Relaxed point defects in YPt3 (Pm-3m)

Each is one defect in a periodic cell, named by the atoms that it adds and removes. Nearby atoms may have rearranged, and its site needn't be the most stable one. Unless it was free, the lattice is the bulk crystal's, which may come from another functional.

One interstitial B atom (BPt48Y16), relaxed in r2SCAN with the lattice free:
65
Lattice="-8.2153 -8.2153 0 0 8.2153 8.2153 16.4306 16.4306 -16.4306" pbc="T T T"
Pt 12.338 14.387 -14.375
Pt 14.378 16.427 -14.375
Pt 10.276 14.387 -12.313
Pt 14.378 18.489 -12.313
Pt 4.115 6.166 -10.267
Pt 6.168 8.22 -10.267
Pt 8.214 10.274 -10.262
Pt 10.276 12.336 -10.262
Pt 8.222 14.381 -10.267
Pt 10.276 16.427 -10.273
Pt 12.338 18.489 -10.273
Pt 14.384 20.543 -10.267
Y 4.137 8.198 -8.236
Pt 6.174 10.274 -8.222
Y 8.224 12.326 -8.212
Pt 10.276 14.376 -8.222
Pt 14.384 22.597 -8.214
Pt 0.008 2.058 -6.16
Pt 2.061 4.111 -6.16
Pt 4.123 6.16 -6.16
Pt 6.174 8.212 -6.16
Pt 4.2 10.274 -6.16
Pt 6.174 12.336 -6.16
Pt 8.214 14.376 -6.16
Pt 10.276 16.349 -6.16
B 10.276 18.489 -6.16
Y 0.008 4.111 -4.107
Pt 2.061 6.16 -4.098
Y 4.137 8.198 -4.084
Pt 6.174 10.274 -4.098
Y 4.137 12.35 -4.084
Pt 6.168 14.381 -4.106
Y 8.2 16.413 -4.084
Pt 10.276 18.489 -4.02
Pt -4.1 -2.049 -2.052
Pt -2.047 0.004 -2.052
Pt -0.001 2.058 -2.058
Pt 2.061 4.12 -2.058
Pt 0.007 6.166 -2.052
Pt 6.168 12.328 -2.052
Pt 2.061 8.212 -2.046
Pt 4.123 10.274 -2.046
Y -4.102 0.006 0.003
Pt -2.053 2.058 -0.006
Y -0.015 4.134 -0.02
Pt 2.061 6.172 -0.006
Y 0.008 8.221 0.003
Pt 2.061 10.274 0.003
Y 4.113 12.326 0.003
Pt 6.168 14.381 0.001
Pt -6.155 -4.017 2.055
Pt -4.102 2.058 2.055
Pt -0.079 2.058 2.055
Pt -2.053 4.12 2.055
Pt -0.001 6.172 2.055
Pt 2.061 8.221 2.055
Y -4.102 0.006 4.108
Y -4.102 4.111 4.108
Y -0.015 4.134 4.131
Pt -2.047 6.166 4.11
Y 0.008 8.221 4.108
Pt 2.061 10.274 4.108
Pt -6.155 2.058 8.131
Y -4.079 4.134 8.195
Y -0.015 8.198 8.195
